Relaxed structures: Pm-3m BaSnO3(100) on C2/c V2Se9(110)

4 cells of BaSnO3(100) on 1 of V2Se9(110), with [001] along [001]; the film is strained by +2.4% and −4.3% in the plane and +0.9% along its normal. The learned potential PET-MAD placed the film on the substrate, for up to three pairs of terminations. DFT then relaxed up to 6 Å on each side of the interface, with the rest of the substrate held and the rest of the film rigid, and the same atoms of each slab alone.

The interface (20 Ba, 60 O, 54 Se, 20 Sn and 12 V atoms), relaxed in r2SCAN+rVV10:
166
Lattice="8.1498 0 0 -0.5548 8.178 0 0 0 60.48" pbc="T T F"
Se 5.01 5.797 7.786
Se 3.109 3.157 8.628
Se 7.029 5.812 8.892
V 5.429 4.095 9.449
Se 5.545 1.676 9.781
Se 1.713 4.207 10.202
Se 1.178 0.809 10.338
Se 2.638 7.87 10.366
Se 7.366 3.017 10.594
V 3.165 2.186 10.97
Se 4.413 4.621 11.405
Se 0.354 6.111 12.462
Se 6.149 7.09 12.472
V 2.14 0.204 12.581
Se 4.249 1.508 13.12
Se 2.251 2.63 13.274
Se 7.84 0.729 13.425
Se 2.791 6.322 13.431
Se 6.31 4.296 14.595
V 7.312 6.608 14.699
Se 1.61 7.539 15.064
Se 0.136 4.526 15.746
Se 5.24 7.455 15.843
Se 3.765 4.442 16.526
V 6.214 5.373 16.891
Se 7.215 7.684 16.994
Se 6.24 3.074 18.164
Se 2.585 5.659 18.158
Se 3.695 1.149 18.365
Se 1.72 2.322 18.385
V 3.792 3.599 19.015
Se 7.421 4.897 19.071
Se 5.003 5.891 19.126
Se 0.928 7.548 20.51
Se 7.214 0.364 20.565
V 2.694 1.662 20.621
Se 4.765 2.939 21.251
Se 2.79 4.113 21.271
Se 0.245 2.188 21.472
Se 3.346 7.78 21.478
Se 6.865 5.755 22.642
V -0.283 8.066 22.746
Se 2.72 0.819 23.11
Se 0.69 5.984 23.793
Se 6.35 0.736 23.89
Se 4.32 5.9 24.573
V 6.768 6.832 24.938
Se 0.175 0.965 25.041
Se 6.809 4.553 26.207
Se 3.145 7.104 26.218
Se 4.281 2.621 26.442
Se 2.305 3.787 26.451
V 4.375 5.069 27.081
Se -0.17 6.378 27.107
Se 5.561 7.363 27.163
Se 2.125 0.834 28.542
Se 7.528 2.147 28.729
V 3.253 3.175 28.685
Se 5.345 4.368 29.327
Se 3.397 5.619 29.333
Se 4.306 1.079 29.546
Se 0.857 3.776 29.529
Se 6.864 7.656 30.459
V 0.676 1.44 30.666
Se 3.225 2.246 31.294
Se 0.738 7.282 31.494
O 0.165 2.185 32.082
O 2.309 2.632 34.031
Sn 4.42 2.761 34.017
Sn 0.307 2.902 34.007
O 4.318 4.814 34.002
Sn 0.115 6.783 34.008
O 6.239 7.052 34.042
O 4.564 0.733 34.136
Sn 4.198 6.877 34.073
O 6.468 2.73 34.181
O 0.201 4.837 34.189
O 2.172 6.869 34.16
O 0.039 7.046 36.049
Ba 2.591 0.726 36.108
Ba 6.559 0.757 36.12
O 0.413 2.608 36.055
O 4.376 2.835 36.099
Ba 2.301 4.797 36.069
Ba 6.297 4.844 36.08
O 4.224 6.808 36.128
O 4.578 0.739 38.146
O 6.475 2.797 38.147
O 0.229 4.828 38.065
O 2.122 6.867 38.147
O 0.499 0.738 38.227
Sn 0.364 2.773 38.158
O 2.395 2.788 38.19
Sn 4.432 2.791 38.176
O 4.296 4.825 38.205
Sn 0.086 6.882 38.16
Sn 4.166 6.862 38.184
O 6.206 6.86 38.196
Ba 2.539 0.738 40.241
Ba 6.614 0.738 40.241
O 0.363 2.782 40.241
O 4.438 2.782 40.241
Ba 2.262 4.827 40.241
Ba 6.337 4.827 40.241
O 0.086 6.872 40.241
O 4.161 6.872 40.241
O 0.502 0.738 42.321
O 4.577 0.738 42.321
Sn 0.363 2.782 42.321
O 2.401 2.782 42.321
Sn 4.438 2.782 42.321
O 6.476 2.782 42.321
O 0.225 4.827 42.321
O 4.3 4.827 42.321
Sn 0.086 6.872 42.321
O 2.123 6.872 42.321
Sn 4.161 6.872 42.321
O 6.198 6.872 42.321
Ba 2.539 0.738 44.401
Ba 6.614 0.738 44.401
O 0.363 2.782 44.401
O 4.438 2.782 44.401
Ba 2.262 4.827 44.401
Ba 6.337 4.827 44.401
O 0.086 6.872 44.401
O 4.161 6.872 44.401
O 0.502 0.738 46.481
O 4.577 0.738 46.481
Sn 0.363 2.782 46.481
O 2.401 2.782 46.481
Sn 4.438 2.782 46.481
O 6.476 2.782 46.481
O 0.225 4.827 46.481
O 4.3 4.827 46.481
Sn 0.086 6.872 46.481
O 2.123 6.872 46.481
Sn 4.161 6.872 46.481
O 6.198 6.872 46.481
Ba 2.538 0.736 48.53
Ba 6.612 0.736 48.53
Ba 2.26 4.825 48.53
Ba 6.335 4.825 48.53
O 0.362 2.783 48.556
O 4.437 2.783 48.556
O 0.084 6.872 48.556
O 4.159 6.872 48.556
O 0.502 0.735 50.622
O 4.577 0.735 50.622
Sn 0.362 2.78 50.641
O 2.399 2.78 50.619
Sn 4.437 2.78 50.641
O 6.473 2.78 50.619
O 0.225 4.824 50.622
O 4.3 4.824 50.622
Sn 0.084 6.869 50.641
O 2.121 6.869 50.619
Sn 4.159 6.869 50.641
O 6.196 6.869 50.619
Ba 2.54 0.736 52.585
Ba 6.615 0.736 52.585
Ba 2.263 4.825 52.585
Ba 6.337 4.825 52.585
O 0.36 2.782 52.694
O 4.435 2.782 52.694
O 0.083 6.871 52.694
O 4.157 6.871 52.694

The strained slab of Pm-3m BaSnO3(100) alone (20 Ba, 60 O and 20 Sn atoms), relaxed in r2SCAN+rVV10:
100
Lattice="8.1498 0 0 -0.5548 8.178 0 0 0 32" pbc="T T F"
O 0.509 0.761 6.694
O 4.583 0.761 6.694
Sn 0.369 2.806 6.708
O 2.407 2.806 6.675
Sn 4.444 2.806 6.708
O 6.482 2.806 6.675
O 0.231 4.851 6.694
O 4.306 4.851 6.694
Sn 0.092 6.895 6.708
O 2.129 6.895 6.675
Sn 4.167 6.895 6.708
O 6.204 6.895 6.675
Ba 2.546 0.761 8.697
Ba 6.621 0.761 8.697
O 0.37 2.806 8.739
O 4.444 2.806 8.739
Ba 2.268 4.85 8.697
Ba 6.343 4.85 8.697
O 0.092 6.895 8.739
O 4.167 6.895 8.739
O 0.509 0.761 10.809
O 4.584 0.761 10.809
Sn 0.37 2.806 10.816
O 2.408 2.806 10.807
Sn 4.445 2.806 10.816
O 6.482 2.806 10.807
O 0.231 4.85 10.809
O 4.306 4.85 10.809
Sn 0.092 6.895 10.816
O 2.13 6.895 10.807
Sn 4.167 6.895 10.816
O 6.205 6.895 10.807
Ba 2.546 0.762 12.884
Ba 6.621 0.762 12.884
O 0.37 2.806 12.884
O 4.445 2.806 12.884
Ba 2.268 4.851 12.884
Ba 6.343 4.851 12.884
O 0.092 6.895 12.884
O 4.167 6.895 12.884
O 0.509 0.762 14.963
O 4.583 0.762 14.963
Sn 0.37 2.806 14.963
O 2.407 2.806 14.963
Sn 4.445 2.806 14.963
O 6.482 2.806 14.963
O 0.231 4.851 14.963
O 4.306 4.851 14.963
Sn 0.092 6.895 14.963
O 2.13 6.895 14.963
Sn 4.167 6.895 14.963
O 6.205 6.895 14.963
Ba 2.546 0.762 17.043
Ba 6.621 0.762 17.043
O 0.37 2.806 17.043
O 4.445 2.806 17.043
Ba 2.268 4.851 17.043
Ba 6.343 4.851 17.043
O 0.092 6.895 17.043
O 4.167 6.895 17.043
O 0.509 0.762 19.123
O 4.583 0.762 19.123
Sn 0.37 2.806 19.123
O 2.407 2.806 19.123
Sn 4.445 2.806 19.123
O 6.482 2.806 19.123
O 0.231 4.851 19.123
O 4.306 4.851 19.123
Sn 0.092 6.895 19.123
O 2.13 6.895 19.123
Sn 4.167 6.895 19.123
O 6.205 6.895 19.123
Ba 2.544 0.76 21.173
Ba 6.619 0.76 21.173
O 0.368 2.807 21.198
O 4.443 2.807 21.198
Ba 2.267 4.849 21.173
Ba 6.341 4.849 21.173
O 0.091 6.896 21.198
O 4.166 6.896 21.198
O 0.509 0.759 23.265
O 4.583 0.759 23.265
Sn 0.368 2.804 23.283
O 2.405 2.804 23.262
Sn 4.443 2.804 23.283
O 6.48 2.804 23.262
O 0.231 4.848 23.265
O 4.306 4.848 23.265
Sn 0.091 6.893 23.283
O 2.128 6.893 23.262
Sn 4.166 6.893 23.283
O 6.202 6.893 23.262
Ba 2.547 0.76 25.228
Ba 6.621 0.76 25.228
Ba 2.269 4.849 25.228
Ba 6.344 4.849 25.228
O 0.366 2.806 25.337
O 4.441 2.806 25.337
O 0.089 6.895 25.337
O 4.164 6.895 25.337

The interface (20 Ba, 60 O, 54 Se, 20 Sn and 12 V atoms), relaxed in r2SCAN+rVV10:
166
Lattice="8.1498 0 0 -0.5548 8.178 0 0 0 60.48" pbc="T T F"
Se 5.01 5.797 7.931
Se 3.109 3.157 8.773
Se 7.029 5.812 9.037
V 5.429 4.095 9.594
Se 5.545 1.676 9.926
Se 1.713 4.207 10.347
Se 1.178 0.809 10.482
Se 2.638 7.87 10.51
Se 7.366 3.017 10.739
V 3.165 2.186 11.115
Se 4.413 4.621 11.55
Se 0.354 6.111 12.607
Se 6.149 7.09 12.617
V 2.14 0.204 12.726
Se 4.249 1.508 13.265
Se 2.251 2.63 13.419
Se 7.84 0.729 13.57
Se 2.791 6.322 13.576
Se 6.31 4.296 14.74
V 7.312 6.608 14.843
Se 1.61 7.539 15.208
Se 0.136 4.526 15.891
Se 5.24 7.455 15.987
Se 3.765 4.442 16.67
V 6.214 5.373 17.035
Se 7.215 7.684 17.139
Se 6.24 3.074 18.309
Se 2.585 5.659 18.303
Se 3.695 1.149 18.51
Se 1.72 2.322 18.53
V 3.792 3.599 19.16
Se 7.421 4.897 19.215
Se 5.003 5.891 19.271
Se 7.214 0.364 20.71
Se 0.928 7.548 20.655
V 2.694 1.662 20.765
Se 4.765 2.939 21.395
Se 2.79 4.113 21.416
Se 0.245 2.188 21.617
Se 3.346 7.78 21.623
Se 6.865 5.755 22.787
V -0.283 8.066 22.89
Se 2.72 0.819 23.255
Se 0.69 5.984 23.938
Se 6.35 0.736 24.034
Se 4.32 5.9 24.717
V 6.768 6.832 25.082
Se 0.175 0.965 25.186
Se 3.163 7.178 26.315
Se 6.783 4.539 26.377
Se 4.194 2.707 26.576
Se 2.207 3.87 26.674
V 4.345 5.127 27.2
Se -0.181 6.361 27.264
Se 5.57 7.378 27.297
Se 1.893 0.859 28.155
V 3.247 3.082 28.877
Se 3.243 5.63 29.361
Se 7.13 2.348 29.464
Se 5.258 4.493 29.502
Se 4.739 1.062 29.564
Se 0.969 3.66 30.129
V 1.015 1.203 30.187
Se 7.009 7.646 30.654
Se 3.295 2.053 31.191
Se 1.028 7.24 31.365
O 2.269 2.534 33.863
O 6.46 2.463 33.899
Ba 0.173 4.522 33.903
Ba 4.266 4.51 33.919
O 2.21 6.475 33.88
O 6.09 6.57 33.903
Ba 4.58 0.389 33.953
Ba 0.362 0.5 34.029
O 2.503 0.431 35.899
Sn 2.346 2.481 35.918
O 4.378 2.49 35.911
Sn 6.418 2.485 35.937
O 6.296 4.521 35.947
O 0.043 6.575 35.9
Sn 2.08 6.561 35.93
Sn 6.146 6.556 35.939
O 6.542 0.431 35.983
O 0.311 2.47 36
O 2.198 4.52 35.968
O 4.11 6.553 36.01
Ba 0.455 0.431 38.032
Ba 4.521 0.434 38.026
O 2.369 2.458 38.014
O 6.402 2.485 38.02
Ba 0.174 4.519 38.023
Ba 4.248 4.515 38.026
O 2.048 6.581 38.017
O 6.174 6.552 38.02
O 2.487 0.431 40.089
O 6.562 0.431 40.089
O 0.311 2.475 40.089
Sn 2.349 2.475 40.089
O 4.386 2.475 40.089
Sn 6.424 2.475 40.089
O 2.21 4.52 40.089
O 6.285 4.52 40.089
O 0.034 6.564 40.089
Sn 2.071 6.564 40.089
O 4.109 6.564 40.089
Sn 6.146 6.564 40.089
Ba 0.45 0.431 42.169
Ba 4.525 0.431 42.169
O 2.349 2.475 42.169
O 6.424 2.475 42.169
Ba 0.172 4.52 42.169
Ba 4.247 4.52 42.169
O 2.071 6.564 42.169
O 6.146 6.564 42.169
O 2.487 0.431 44.249
O 6.562 0.431 44.249
O 0.311 2.475 44.249
Sn 2.349 2.475 44.249
O 4.386 2.475 44.249
Sn 6.424 2.475 44.249
O 2.21 4.52 44.249
O 6.285 4.52 44.249
O 0.034 6.564 44.249
Sn 2.071 6.564 44.249
O 4.109 6.564 44.249
Sn 6.146 6.564 44.249
Ba 0.45 0.431 46.329
Ba 4.525 0.431 46.329
O 2.349 2.475 46.329
O 6.424 2.475 46.329
Ba 0.172 4.52 46.329
Ba 4.247 4.52 46.329
O 2.071 6.564 46.329
O 6.146 6.564 46.329
O 2.491 0.43 48.401
O 6.566 0.43 48.401
O 0.31 2.475 48.403
Sn 2.348 2.474 48.398
O 4.385 2.475 48.403
Sn 6.423 2.474 48.398
O 2.213 4.519 48.401
O 6.288 4.519 48.401
O 0.033 6.564 48.403
Sn 2.07 6.562 48.398
O 4.108 6.564 48.403
Sn 6.145 6.562 48.398
Ba 0.448 0.428 50.522
Ba 4.523 0.428 50.522
O 2.347 2.474 50.474
O 6.422 2.474 50.474
Ba 0.171 4.517 50.522
Ba 4.246 4.517 50.522
O 2.07 6.563 50.474
O 6.145 6.563 50.474
O 2.49 0.43 52.533
O 6.565 0.43 52.533
Sn 2.348 2.475 52.516
Sn 6.422 2.475 52.516
O 2.212 4.519 52.533
O 6.287 4.519 52.533
Sn 2.07 6.564 52.516
Sn 6.145 6.564 52.516
O 0.311 2.473 52.552
O 4.386 2.473 52.552
O 0.034 6.562 52.552
O 4.109 6.562 52.552

The strained slab of Pm-3m BaSnO3(100) alone (20 Ba, 60 O and 20 Sn atoms), relaxed in r2SCAN+rVV10:
100
Lattice="8.1498 0 0 -0.5548 8.178 0 0 0 32" pbc="T T F"
O 2.362 2.45 6.664
O 6.437 2.45 6.664
O 2.085 6.539 6.664
O 6.16 6.539 6.664
Ba 0.464 0.405 6.776
Ba 4.539 0.405 6.776
Ba 0.187 4.494 6.776
Ba 4.262 4.494 6.776
O 2.501 0.405 8.735
O 6.576 0.405 8.735
O 0.325 2.45 8.739
Sn 2.363 2.45 8.711
O 4.4 2.45 8.739
Sn 6.438 2.45 8.711
O 2.224 4.494 8.735
O 6.299 4.494 8.735
O 0.048 6.539 8.739
Sn 2.085 6.539 8.711
O 4.123 6.539 8.739
Sn 6.16 6.539 8.711
Ba 0.464 0.406 10.819
Ba 4.539 0.406 10.819
O 2.363 2.45 10.802
O 6.438 2.45 10.802
Ba 0.186 4.495 10.819
Ba 4.261 4.495 10.819
O 2.085 6.539 10.802
O 6.16 6.539 10.802
O 2.502 0.406 12.874
O 6.577 0.406 12.874
O 0.326 2.45 12.874
Sn 2.363 2.45 12.874
O 4.401 2.45 12.874
Sn 6.438 2.45 12.874
O 2.225 4.495 12.874
O 6.299 4.495 12.874
O 0.048 6.539 12.874
Sn 2.086 6.539 12.874
O 4.123 6.539 12.874
Sn 6.161 6.539 12.874
Ba 0.464 0.406 14.954
Ba 4.539 0.406 14.954
O 2.363 2.45 14.954
O 6.438 2.45 14.954
Ba 0.187 4.495 14.954
Ba 4.262 4.495 14.954
O 2.086 6.539 14.954
O 6.161 6.539 14.954
O 2.502 0.406 17.034
O 6.577 0.406 17.034
O 0.326 2.45 17.034
Sn 2.363 2.45 17.034
O 4.401 2.45 17.034
Sn 6.438 2.45 17.034
O 2.225 4.495 17.034
O 6.299 4.495 17.034
O 0.048 6.539 17.034
Sn 2.086 6.539 17.034
O 4.123 6.539 17.034
Sn 6.161 6.539 17.034
Ba 0.464 0.406 19.114
Ba 4.539 0.406 19.114
O 2.363 2.45 19.114
O 6.438 2.45 19.114
Ba 0.187 4.495 19.114
Ba 4.262 4.495 19.114
O 2.086 6.539 19.114
O 6.161 6.539 19.114
O 2.505 0.405 21.186
O 6.58 0.405 21.186
O 0.325 2.45 21.188
Sn 2.362 2.449 21.183
O 4.4 2.45 21.188
Sn 6.437 2.449 21.183
O 2.228 4.494 21.186
O 6.303 4.494 21.186
O 0.047 6.539 21.188
Sn 2.085 6.538 21.183
O 4.122 6.539 21.188
Sn 6.16 6.538 21.183
Ba 0.463 0.404 23.308
Ba 4.538 0.404 23.308
O 2.362 2.45 23.259
O 6.437 2.45 23.259
Ba 0.186 4.492 23.308
Ba 4.261 4.492 23.308
O 2.085 6.539 23.259
O 6.159 6.539 23.259
O 2.504 0.406 25.318
O 6.579 0.406 25.318
O 0.326 2.449 25.337
O 4.401 2.449 25.337
Sn 2.362 2.45 25.301
Sn 6.437 2.45 25.301
O 2.227 4.495 25.318
O 6.302 4.495 25.318
O 0.048 6.538 25.337
Sn 2.085 6.539 25.301
O 4.123 6.538 25.337
Sn 6.16 6.539 25.301
